Relaxed structures from a DFT study of Ti on Ta's site in Ta2O5 (C2/c)

They can include metastable forms and reference structures, such as a clean host or a free molecule. Learned potentials proposed many of the starting structures, and made any amorphous part.

A periodic cell (O120Ta47Ti, charge -2, atomic moments summing to 0.9 μB), relaxed in r2SCAN:
168
Lattice="-12.8228 0 -0.0563 -3.7247 7.3006 -10.7666 -3.7247 -7.3006 -10.7666" pbc="T T T"
O -17.758 -0.39 -20.914
O -7.786 0.473 -20.167
O -10.579 -0.356 -19.54
O -13.098 0.262 -18.992
O -15.969 -0.29 -18.73
O -12.082 -2.096 -18.179
O -18.477 0.327 -18.183
Ta -16.68 1.229 -17.658
Ta -10.242 -1.189 -17.606
O -8.467 -0.493 -17.499
O -14.886 1.924 -17.521
Ta -6.68 -1.176 -17.433
Ta -13.113 1.236 -17.422
O -17.666 -2.094 -16.89
O -11.257 0.341 -16.853
O -17.666 2.779 -16.88
O -7.344 -2.699 -16.298
O -13.758 -0.278 -16.299
O -7.355 2.162 -16.291
O -16.66 0.269 -16.063
O -10.243 -2.169 -16.038
O -10.242 2.692 -16.022
O -12.748 -2.794 -15.497
O -6.347 -0.352 -15.463
O -12.758 2.09 -15.481
Ta -17.316 -1.226 -14.955
Ta -10.9 -3.672 -14.917
O -15.548 -1.949 -14.85
Ta -10.92 1.198 -14.91
Ta -17.333 3.628 -14.943
O -9.123 -4.376 -14.832
O -9.138 0.489 -14.817
O -15.551 2.931 -14.832
Ta -7.346 -3.662 -14.736
Ta -13.766 -1.259 -14.73
Ta -7.363 1.194 -14.73
Ta -13.783 3.655 -14.725
O -5.513 -2.778 -14.152
O -11.931 -0.351 -14.174
O -11.91 4.507 -14.171
O -5.518 2.079 -14.142
O -14.426 -4.604 -13.65
O -8.027 -2.169 -13.613
O -14.444 0.257 -13.629
O -8.025 2.696 -13.604
O -14.405 5.133 -13.596
O -17.319 -5.135 -13.379
O -17.324 -0.272 -13.374
O -17.331 4.594 -13.369
O -10.899 -2.711 -13.349
O -10.909 2.152 -13.334
O -7.006 -4.522 -12.788
O -13.414 -2.104 -12.806
O -7.014 0.34 -12.775
O -13.417 2.765 -12.797
O -7.016 5.211 -12.774
Ta -11.57 -6.067 -12.228
Ta -5.167 -3.631 -12.201
O -16.219 -2.92 -12.167
Ta -11.607 -1.229 -12.22
Ta -5.172 1.225 -12.202
O -16.218 1.932 -12.158
Ta -11.577 3.665 -12.222
Ta -5.164 6.1 -12.199
O -9.794 -5.357 -12.149
O -9.816 -0.507 -12.14
Ta -14.439 1.227 -12.065
O -9.799 4.368 -12.133
Ta -8.019 -6.06 -12.032
Ta -14.472 -3.709 -12.02
Ta -8.045 -1.205 -12.041
Ta -8.023 3.669 -12.037
Ta -14.442 6.146 -12.012
O -12.564 -4.52 -11.491
O -6.188 -2.089 -11.461
O -12.602 0.339 -11.482
O -6.186 2.772 -11.46
O -12.579 5.194 -11.499
O -15.079 -5.139 -10.955
O -15.115 4.59 -10.952
O -8.697 -2.704 -10.923
O -15.109 -0.273 -10.946
O -8.696 2.157 -10.924
O -8.694 7.032 -10.927
O -11.547 -7.034 -10.665
O -11.573 -2.169 -10.65
O -11.577 2.692 -10.652
O -5.175 -4.604 -10.641
O -5.173 0.261 -10.632
O -5.17 5.123 -10.631
O -7.694 -5.21 -10.108
O -14.081 -2.776 -10.114
O -7.683 -0.352 -10.095
O -14.092 2.08 -10.12
O -7.684 4.516 -10.093
Ta -12.282 6.078 -9.551
Ta -5.765 -6.145 -9.524
Ta -12.261 -3.698 -9.529
Ta -5.842 -1.251 -9.518
Ta -12.25 1.191 -9.543
Ta -5.842 3.632 -9.514
O -10.475 5.364 -9.464
Ti -15.102 -6.102 -9.378
O -10.472 -4.379 -9.447
Ta -8.693 -3.695 -9.361
O -4.063 -1.947 -9.424
Ta -15.106 -1.248 -9.38
O -10.474 0.484 -9.447
Ta -8.698 1.191 -9.355
O -4.068 2.916 -9.421
Ta -15.114 3.628 -9.386
Ta -8.713 6.071 -9.355
O -13.218 -5.215 -8.792
O -6.858 -2.782 -8.78
O -13.268 -0.348 -8.802
O -6.859 2.081 -8.779
O -13.271 4.506 -8.803
O -2.947 -4.594 -8.22
O -9.364 -2.17 -8.239
O -2.955 0.264 -8.212
O -9.368 2.696 -8.244
O -2.962 5.122 -8.215
O -12.245 -2.7 -7.968
O -5.841 -0.272 -7.954
O -12.253 2.158 -7.972
O -5.848 -5.142 -7.947
O -5.843 4.592 -7.942
O -8.372 -4.528 -7.408
O -14.758 -2.083 -7.44
O -8.349 0.341 -7.412
O -14.763 2.771 -7.437
Ta -12.914 -1.211 -6.858
Ta -12.925 3.668 -6.862
Ta -6.498 -3.662 -6.844
O -11.141 -0.496 -6.762
Ta -6.51 1.227 -6.833
O -11.147 4.367 -6.766
Ta -2.956 -3.656 -6.684
O -4.742 -2.931 -6.744
Ta -9.362 -1.215 -6.669
O -4.733 1.934 -6.742
Ta -9.372 3.663 -6.671
Ta -2.955 1.227 -6.642
O -7.529 -2.096 -6.093
O -13.939 0.341 -6.12
O -7.525 2.775 -6.1
O -10.032 2.154 -5.566
O -10.047 -2.699 -5.544
O -3.628 -0.273 -5.529
O -12.923 -2.165 -5.282
O -6.507 0.261 -5.267
O -12.926 2.696 -5.294
O -2.609 -2.776 -4.679
O -9.018 -0.349 -4.723
O -2.61 2.083 -4.702
Ta -7.188 -1.249 -4.15
Ta -13.592 1.19 -4.175
O -5.406 -1.945 -4.054
O -11.815 0.487 -4.087
Ta -3.63 -1.245 -3.96
Ta -10.041 1.203 -3.98
O -1.788 -0.348 -3.378
O -8.189 2.084 -3.419
O -4.288 0.262 -2.836
O -7.18 -0.273 -2.587
O -9.684 0.353 -2.042
O -12.495 -0.487 -1.413
O -2.461 0.341 -0.698

A periodic cell (O50Ta19Ti, charge +1), relaxed in HSE06:
70
Lattice="6.4114 -7.3006 0.0282 -7.7548 -2.4335 5.341 -5.068 -7.3006 -5.3974" pbc="T T T"
Ta -0.759 -13.414 -4.143
Ti -3.663 -6.236 -4.123
Ta -3.612 -10.968 -3.957
O -5.401 -6.745 -4.04
O -1.795 -14.947 -3.368
O -1.772 -10.06 -3.368
O 2.819 -11.893 -2.914
O -4.287 -9.492 -2.832
O -0.831 -7.45 -2.666
O -0.788 -12.457 -2.568
O -7.199 -9.994 -2.582
O -3.243 -11.843 -2.002
O 3.123 -9.389 -1.977
O -3.289 -6.993 -1.992
Ta -1.448 -10.923 -1.531
O 0.43 -10.387 -1.482
Ta -7.849 -8.48 -1.485
O -6.098 -12.692 -1.363
O -6.079 -7.817 -1.379
Ta -1.517 -6.144 -1.372
O 0.281 -5.416 -1.364
Ta -4.294 -8.498 -1.292
Ta -4.345 -13.395 -1.204
Ta 2.058 -6.05 -1.229
Ta 2.202 -10.891 -1.094
O -8.873 -11.828 -0.73
O -2.424 -9.4 -0.705
O 3.949 -6.971 -0.653
O -2.459 -14.258 -0.623
O -2.431 -4.546 -0.608
O -4.971 -14.915 -0.168
O -4.929 -5.19 -0.208
O -4.947 -9.988 -0.13
O 1.445 -7.57 -0.113
O 1.462 -2.719 -0.123
O -7.891 -14.328 0.099
O -7.86 -9.459 0.069
O -1.471 -2.193 0.147
O -1.389 -11.792 0.153
O -1.439 -7.065 0.169
O -3.951 -12.471 0.633
O -10.373 -10.09 0.579
O -3.98 -2.793 0.615
O -3.952 -7.662 0.676
O 2.444 -5.213 0.68
Ta -8.479 -5.902 1.127
Ta -8.529 -10.931 1.157
O -6.766 -11.643 1.312
O -0.342 -9.227 1.348
Ta -2.142 -8.584 1.272
O -6.781 -6.772 1.295
Ta -2.06 -3.702 1.293
Ta -5.003 -10.927 1.429
Ta -4.981 -6.121 1.393
O -0.313 -4.39 1.381
Ta 1.398 -8.466 1.488
O -3.138 -10.093 2.015
O -3.14 -5.212 1.993
O -9.968 -7.42 2.139
O -5.631 -4.618 2.502
O -5.646 -9.468 2.553
O 0.769 -7.015 2.575
O -2.139 -7.583 2.808
O -8.552 -5.122 2.779
O -4.651 -6.968 3.335
O -4.633 -2.103 3.325
Ta -2.811 -6.095 3.921
Ta -2.797 -10.945 3.968
O -1.014 -10.274 4.036
Ta -5.645 -3.652 4.067

A periodic cell (O50Ta19Ti, net moment 1 μB), relaxed in HSE06:
70
Lattice="6.4114 -7.3006 0.0282 -7.7548 -2.4335 5.341 -5.068 -7.3006 -5.3974" pbc="T T T"
Ta -0.707 -13.413 -4.141
O -5.371 -6.747 -4.039
Ta -3.626 -10.989 -3.946
Ti -3.695 -5.925 -3.896
O -1.773 -14.945 -3.362
O -1.783 -10.064 -3.38
O 2.097 -11.841 -2.812
O -4.293 -9.483 -2.829
O -0.788 -12.419 -2.59
O -7.198 -10.004 -2.596
O -0.772 -7.576 -2.586
O -3.292 -11.837 -2.034
O 3.142 -9.383 -1.983
O -3.29 -6.954 -2.046
Ta -7.857 -8.497 -1.49
Ta -1.468 -6.078 -1.483
O -6.077 -12.706 -1.369
Ta -1.444 -10.969 -1.437
O 0.327 -5.399 -1.362
O 0.326 -10.251 -1.332
Ta -4.273 -8.484 -1.305
O -6.088 -7.85 -1.345
Ta -4.308 -13.41 -1.237
Ta 2.111 -10.91 -1.24
Ta 2.104 -6.054 -1.247
O -2.443 -14.26 -0.701
O -8.865 -11.832 -0.728
O -2.466 -9.399 -0.705
O 3.968 -6.957 -0.655
O -2.462 -4.522 -0.698
O -4.957 -9.988 -0.151
O -4.949 -5.133 -0.162
O -4.928 -14.878 -0.105
O 1.465 -7.561 -0.124
O 1.485 -2.603 -0.056
O -7.877 -14.331 0.079
O -1.454 -11.912 0.119
O -8.01 -9.48 0.092
O -1.467 -7.037 0.09
O -1.451 -2.163 0.123
O -10.339 -10.042 0.62
O -3.937 -12.498 0.659
O -3.953 -7.647 0.65
O 2.44 -5.193 0.666
O -3.952 -2.765 0.669
Ta -8.453 -11.03 1.233
Ta -2.102 -8.523 1.222
Ta -8.536 -6.119 1.227
Ta -2.122 -3.668 1.236
O -6.7 -11.665 1.313
O -0.329 -9.208 1.327
O -6.749 -6.792 1.297
O -0.336 -4.341 1.317
Ta -4.924 -10.932 1.402
Ta 1.441 -8.512 1.434
Ta -4.97 -6.121 1.375
O -3.115 -10.067 1.986
O -9.547 -7.63 1.969
O -3.136 -5.204 1.983
O -5.617 -9.473 2.542
O -5.649 -4.632 2.501
O 0.786 -7.05 2.58
O -2.128 -7.557 2.779
O -8.532 -5.127 2.77
O -4.63 -6.96 3.331
O -4.636 -2.112 3.334
Ta -2.782 -10.941 3.933
Ta -2.79 -6.075 3.913
O -1 -10.26 4
Ta -5.645 -3.659 4.024

A periodic cell (O50Ta19Ti, charge -1), relaxed in HSE06:
70
Lattice="6.4114 -7.3006 0.0282 -7.7548 -2.4335 5.341 -5.068 -7.3006 -5.3974" pbc="T T T"
Ta -0.703 -13.424 -4.127
O -5.363 -6.754 -4.058
Ta -3.625 -10.986 -3.951
Ti -3.623 -6.071 -3.979
O -1.775 -14.942 -3.382
O -1.794 -10.074 -3.376
O 2.149 -11.927 -2.808
O -4.288 -9.492 -2.817
O -0.778 -12.432 -2.58
O -7.191 -9.994 -2.607
O -0.772 -7.568 -2.566
O -3.286 -11.85 -2.019
O 3.125 -9.396 -2.001
O -3.272 -6.97 -2.018
Ta -7.847 -8.505 -1.47
Ta -1.474 -6.075 -1.468
O -6.076 -12.698 -1.366
Ta -1.45 -10.963 -1.442
O 0.33 -10.276 -1.355
O -6.073 -7.819 -1.38
Ta 2.113 -10.96 -1.288
Ta -4.282 -8.478 -1.295
O 0.327 -5.403 -1.343
Ta -4.312 -13.416 -1.238
Ta 2.104 -6.059 -1.231
O -2.44 -14.262 -0.689
O -8.865 -11.833 -0.726
O -2.456 -9.398 -0.694
O 3.961 -6.96 -0.659
O -2.458 -4.522 -0.692
O -4.935 -14.88 -0.114
O -4.951 -9.977 -0.138
O 1.461 -7.565 -0.113
O -4.954 -5.126 -0.139
O 1.454 -2.698 -0.102
O -7.873 -14.337 0.083
O -1.46 -11.909 0.117
O -7.855 -9.465 0.082
O -1.469 -7.032 0.105
O -1.461 -2.166 0.109
O -10.349 -10.075 0.619
O -3.957 -12.499 0.668
O -3.962 -7.629 0.668
O 2.452 -5.208 0.686
O -3.957 -2.772 0.664
Ta -8.57 -10.947 1.212
Ta -2.12 -8.524 1.233
Ta -8.543 -6.116 1.229
Ta -2.123 -3.663 1.235
O -6.763 -11.623 1.294
O -0.337 -9.2 1.336
O -6.75 -6.769 1.319
O -0.344 -4.344 1.334
Ta -4.991 -10.953 1.401
Ta 1.449 -8.535 1.439
Ta -4.978 -6.079 1.422
O -3.13 -10.062 1.993
O -9.519 -7.633 1.973
O -3.126 -5.201 1.993
O -5.624 -9.475 2.559
O 0.786 -7.056 2.584
O -5.618 -4.607 2.572
O -2.129 -7.554 2.789
O -8.537 -5.121 2.769
O -4.626 -6.965 3.35
O -4.619 -2.097 3.346
Ta -2.796 -10.938 3.918
Ta -2.789 -6.069 3.931
O -1.017 -10.256 4.017
Ta -5.651 -3.614 4.133

A periodic cell (O50Ta19Ti, charge -2, net moment 1 μB), relaxed in HSE06:
70
Lattice="6.4114 -7.3006 0.0282 -7.7548 -2.4335 5.341 -5.068 -7.3006 -5.3974" pbc="T T T"
Ta -0.696 -13.446 -4.135
O -5.444 -6.817 -4.04
Ta -3.631 -10.998 -3.944
Ti -3.596 -6.073 -3.949
O -1.786 -14.951 -3.376
O -1.794 -10.074 -3.39
O 2.091 -11.872 -2.794
O -4.292 -9.475 -2.825
O -0.787 -12.431 -2.576
O -7.183 -9.99 -2.608
O -0.778 -7.562 -2.581
O -3.289 -11.826 -2.036
O 3.131 -9.378 -2.005
O -3.272 -6.96 -1.998
Ta -1.455 -10.978 -1.464
Ta -7.849 -8.5 -1.474
Ta -1.474 -6.066 -1.475
O -6.084 -12.674 -1.384
O 0.308 -10.247 -1.355
O -6.071 -7.817 -1.368
Ta 2.097 -10.938 -1.286
Ta -4.279 -8.479 -1.294
O 0.328 -5.398 -1.346
Ta -4.334 -13.443 -1.227
Ta 2.103 -6.055 -1.23
O -2.418 -14.25 -0.692
O -8.842 -11.85 -0.742
O -2.46 -9.389 -0.699
O 3.956 -6.959 -0.667
O -2.462 -4.519 -0.696
O -4.927 -14.86 -0.185
O -4.95 -9.973 -0.139
O 1.462 -7.571 -0.126
O -4.957 -5.111 -0.134
O 1.444 -2.706 -0.108
O -7.871 -14.348 0.074
O -1.448 -11.893 0.116
O -7.84 -9.467 0.074
O -1.456 -7.028 0.101
O -1.462 -2.167 0.097
O -10.298 -10.153 0.568
O -3.946 -12.49 0.663
O -3.956 -7.624 0.664
O 2.417 -5.198 0.66
O -3.95 -2.76 0.689
Ta -8.572 -10.958 1.198
Ta -2.119 -8.523 1.213
Ta -8.537 -6.1 1.22
Ta -2.139 -3.654 1.233
O -6.747 -11.629 1.282
O -0.337 -9.201 1.335
O -6.743 -6.763 1.317
O -0.355 -4.335 1.325
Ta -4.988 -10.948 1.401
Ta 1.448 -8.519 1.446
Ta -4.977 -6.069 1.425
O -3.125 -10.056 1.992
O -9.469 -7.602 1.992
O -3.115 -5.205 1.985
O -5.627 -9.472 2.551
O 0.79 -7.035 2.553
O -5.601 -4.617 2.575
O -2.121 -7.557 2.775
O -8.526 -5.103 2.765
O -4.623 -6.973 3.339
O -4.621 -2.095 3.347
Ta -2.796 -10.931 3.911
Ta -2.781 -6.075 3.924
O -1.014 -10.247 4.01
Ta -5.654 -3.616 4.151

A periodic cell (O50Ta19Ti, charge +1), relaxed in DD-RSH-CAM:
70
Lattice="6.4114 -7.3006 0.0282 -7.7548 -2.4335 5.341 -5.068 -7.3006 -5.3974" pbc="T T T"
Ta -0.759 -13.411 -4.152
Ti -3.657 -6.23 -4.111
O -5.395 -6.707 -4.042
Ta -3.608 -10.967 -3.947
O -1.796 -14.937 -3.361
O -1.771 -10.051 -3.36
O -3.585 -4.605 -2.933
O -4.272 -9.503 -2.813
O -0.85 -7.437 -2.686
O -0.802 -12.445 -2.591
O -7.214 -9.985 -2.605
O -3.239 -11.849 -2.005
O 3.125 -9.4 -1.984
O -3.294 -7.002 -1.999
Ta -1.448 -10.927 -1.538
O 0.433 -10.418 -1.478
Ta -7.85 -8.484 -1.495
O -6.098 -12.726 -1.361
O -6.08 -7.85 -1.381
Ta -1.524 -6.149 -1.38
O 0.28 -5.452 -1.36
Ta -4.292 -8.505 -1.285
Ta -4.344 -13.403 -1.194
Ta 2.059 -6.056 -1.22
Ta 2.205 -10.895 -1.088
O -8.875 -11.835 -0.722
O -2.425 -9.409 -0.699
O -2.454 -14.262 -0.618
O 3.951 -6.982 -0.646
O -2.434 -4.554 -0.605
O -4.913 -5.179 -0.186
O -4.952 -14.909 -0.148
O -4.934 -9.979 -0.11
O 1.458 -7.56 -0.092
O 1.477 -2.711 -0.102
O -7.878 -9.467 0.049
O -7.906 -14.339 0.078
O -1.401 -11.797 0.137
O -1.456 -7.074 0.148
O -1.484 -2.203 0.126
O -3.95 -12.467 0.629
O -10.378 -10.08 0.572
O -3.981 -2.785 0.603
O -3.953 -7.654 0.669
O 2.445 -5.206 0.674
Ta -8.535 -10.924 1.15
Ta -8.477 -5.895 1.116
O -6.769 -11.604 1.313
Ta -2.147 -8.578 1.265
O -6.774 -6.736 1.292
Ta -2.061 -3.698 1.282
Ta -5.001 -10.924 1.436
O -0.345 -9.193 1.352
Ta -4.974 -6.114 1.402
O -0.313 -4.358 1.381
Ta 1.399 -8.462 1.496
O -3.139 -10.084 2.021
O -3.137 -5.203 2.001
O -9.973 -7.425 2.149
O -5.615 -4.626 2.523
O -5.63 -9.478 2.573
O 0.785 -7.024 2.594
O -2.155 -7.573 2.789
O -8.566 -5.114 2.758
O -4.652 -6.977 3.329
O -4.634 -2.11 3.318
Ta -2.814 -6.098 3.915
Ta -2.8 -10.951 3.959
O -1.015 -10.308 4.036
Ta -5.644 -3.658 4.076

A periodic cell (O50Ta19Ti, net moment 1 μB), relaxed in DD-RSH-CAM:
70
Lattice="6.4114 -7.3006 0.0282 -7.7548 -2.4335 5.341 -5.068 -7.3006 -5.3974" pbc="T T T"
Ta -0.717 -13.411 -4.146
O -5.377 -6.701 -4.033
Ta -3.619 -10.98 -3.942
Ti -3.705 -5.895 -3.874
O -1.776 -10.055 -3.38
O -1.772 -14.94 -3.347
O 2.104 -11.833 -2.79
O -4.276 -9.489 -2.816
O -0.805 -12.408 -2.608
O -7.214 -10 -2.614
O -0.787 -7.567 -2.612
O -3.298 -6.953 -2.052
O -3.294 -11.844 -2.042
O 3.145 -9.389 -1.986
Ta -7.861 -8.512 -1.487
Ta -1.475 -6.084 -1.498
O -6.08 -12.74 -1.37
Ta -1.453 -10.97 -1.448
O 0.326 -5.436 -1.367
O 0.324 -10.278 -1.33
Ta -4.267 -8.487 -1.307
O -6.087 -7.886 -1.345
Ta -4.306 -13.416 -1.228
Ta 2.113 -10.903 -1.221
Ta 2.107 -6.062 -1.239
O -2.442 -14.271 -0.691
O -8.861 -11.845 -0.725
O -2.465 -9.404 -0.701
O -2.462 -4.531 -0.692
O 3.968 -6.967 -0.648
O -4.919 -14.857 -0.076
O -4.934 -9.978 -0.132
O 1.481 -7.552 -0.101
O -4.937 -5.122 -0.143
O 1.499 -2.599 -0.043
O -7.895 -14.343 0.058
O -1.467 -11.92 0.097
O -8.018 -9.498 0.073
O -1.482 -7.047 0.066
O -1.464 -2.174 0.106
O -10.363 -10.034 0.624
O -3.951 -7.641 0.638
O -3.933 -12.489 0.652
O 2.436 -5.183 0.657
O -3.951 -2.757 0.667
Ta -8.448 -11.025 1.222
Ta -2.1 -8.519 1.209
Ta -8.536 -6.113 1.219
Ta -2.121 -3.666 1.23
O -6.692 -11.639 1.317
O -0.325 -9.176 1.327
O -6.747 -6.763 1.294
O -0.332 -4.309 1.316
Ta -4.907 -10.925 1.408
Ta 1.45 -8.506 1.448
Ta -4.964 -6.124 1.376
O -3.11 -10.059 1.993
O -9.55 -7.613 1.976
O -3.138 -5.198 1.987
O -5.639 -4.644 2.512
O -5.6 -9.484 2.561
O 0.8 -7.062 2.602
O -2.142 -7.55 2.754
O -8.545 -5.118 2.75
O -4.633 -6.971 3.321
O -4.642 -2.127 3.334
Ta -2.784 -10.946 3.93
Ta -2.794 -6.083 3.902
O -0.998 -10.297 3.997
Ta -5.642 -3.675 4.03

A periodic cell (O50Ta19Ti, charge -1), relaxed in DD-RSH-CAM:
70
Lattice="6.4114 -7.3006 0.0282 -7.7548 -2.4335 5.341 -5.068 -7.3006 -5.3974" pbc="T T T"
Ta -0.706 -13.417 -4.136
O -5.362 -6.72 -4.058
Ti -3.617 -6.063 -3.969
Ta -3.62 -10.98 -3.943
O -1.771 -14.933 -3.376
O -1.793 -10.064 -3.369
O 2.164 -11.936 -2.788
O -4.273 -9.5 -2.798
O -0.794 -12.424 -2.599
O -7.206 -9.985 -2.626
O -0.788 -7.559 -2.586
O -3.288 -11.86 -2.025
O 3.123 -9.405 -2.008
O -3.274 -6.979 -2.026
Ta -1.456 -10.969 -1.451
Ta -7.852 -8.51 -1.478
Ta -1.48 -6.08 -1.476
O -6.078 -12.732 -1.365
O 0.33 -10.31 -1.356
O -6.072 -7.853 -1.38
Ta 2.12 -10.967 -1.279
Ta -4.276 -8.484 -1.287
O 0.327 -5.437 -1.343
Ta -4.308 -13.426 -1.227
Ta 2.11 -6.065 -1.223
O -2.437 -14.271 -0.682
O -8.863 -11.842 -0.719
O -2.454 -9.406 -0.687
O 3.964 -6.969 -0.652
O -2.457 -4.532 -0.685
O -4.92 -14.871 -0.094
O -4.936 -9.967 -0.119
O 1.476 -7.556 -0.093
O -4.94 -5.117 -0.119
O 1.469 -2.689 -0.083
O -7.889 -14.346 0.063
O -1.475 -11.918 0.098
O -7.87 -9.474 0.062
O -1.484 -7.041 0.086
O -1.476 -2.175 0.089
O -10.351 -10.066 0.613
O -3.958 -12.489 0.661
O -3.964 -7.62 0.661
O 2.45 -5.199 0.679
O -3.958 -2.762 0.658
Ta -8.575 -10.942 1.203
Ta -2.126 -8.518 1.225
Ta -8.549 -6.11 1.22
Ta -2.129 -3.657 1.226
O -6.762 -11.589 1.295
O -0.337 -9.166 1.336
O -6.751 -6.735 1.32
O -0.344 -4.309 1.334
Ta -4.985 -10.947 1.408
Ta 1.455 -8.529 1.448
Ta -4.973 -6.074 1.43
O -3.127 -10.053 2
O -9.517 -7.624 1.979
O -3.125 -5.191 2
O -5.609 -9.484 2.577
O 0.802 -7.065 2.603
O -5.604 -4.616 2.59
O -8.553 -5.112 2.75
O -2.144 -7.544 2.77
O -4.629 -6.974 3.343
O -4.621 -2.107 3.339
Ta -2.801 -10.943 3.91
Ta -2.796 -6.074 3.923
O -1.017 -10.291 4.018
Ta -5.645 -3.62 4.14

A periodic cell (O50Ta19Ti, charge -2, net moment 1 μB), relaxed in DD-RSH-CAM:
70
Lattice="6.4114 -7.3006 0.0282 -7.7548 -2.4335 5.341 -5.068 -7.3006 -5.3974" pbc="T T T"
Ta -0.697 -13.443 -4.142
O -5.451 -6.801 -4.041
Ta -3.627 -10.99 -3.941
Ti -3.591 -6.065 -3.93
O -1.789 -14.944 -3.366
O -1.791 -10.063 -3.388
O 2.097 -11.878 -2.773
O -4.275 -9.48 -2.809
O -0.797 -12.42 -2.596
O -7.195 -9.982 -2.624
O -0.801 -7.549 -2.603
O -3.286 -11.832 -2.047
O 3.134 -9.386 -2.009
O -3.275 -6.963 -2.003
Ta -1.459 -10.982 -1.476
Ta -7.852 -8.504 -1.479
Ta -1.479 -6.068 -1.48
O -6.085 -12.709 -1.383
O -6.07 -7.851 -1.367
Ta 2.098 -10.941 -1.278
O 0.31 -10.274 -1.35
Ta -4.275 -8.484 -1.288
O 0.328 -5.433 -1.346
Ta -4.334 -13.452 -1.215
Ta 2.104 -6.061 -1.225
O -2.415 -14.258 -0.685
O -8.841 -11.861 -0.737
O -2.461 -9.396 -0.694
O 3.953 -6.966 -0.66
O -2.462 -4.528 -0.688
O -4.911 -14.864 -0.176
O -4.935 -9.964 -0.12
O 1.478 -7.565 -0.106
O -4.944 -5.101 -0.116
O 1.459 -2.7 -0.096
O -7.883 -14.358 0.056
O -1.465 -11.897 0.096
O -7.852 -9.475 0.057
O -1.467 -7.036 0.084
O -1.478 -2.178 0.079
O -10.292 -10.147 0.559
O -3.951 -12.483 0.656
O -3.954 -7.617 0.657
O 2.41 -5.189 0.651
O -3.949 -2.751 0.685
Ta -8.575 -10.951 1.189
Ta -2.121 -8.52 1.207
Ta -8.539 -6.093 1.213
Ta -2.14 -3.651 1.228
O -6.747 -11.599 1.281
O -0.337 -9.169 1.336
O -6.744 -6.729 1.315
O -0.352 -4.303 1.328
Ta -4.987 -10.946 1.41
Ta -4.971 -6.067 1.428
Ta 1.451 -8.514 1.459
O -3.125 -10.047 1.998
O -9.472 -7.586 2.004
O -3.115 -5.196 1.991
O -5.614 -9.482 2.568
O 0.805 -7.039 2.57
O -5.585 -4.626 2.587
O -8.537 -5.087 2.743
O -2.135 -7.549 2.757
O -4.624 -6.982 3.331
O -4.62 -2.103 3.339
Ta -2.798 -10.934 3.909
Ta -2.785 -6.083 3.919
O -1.012 -10.279 4.014
Ta -5.651 -3.621 4.157
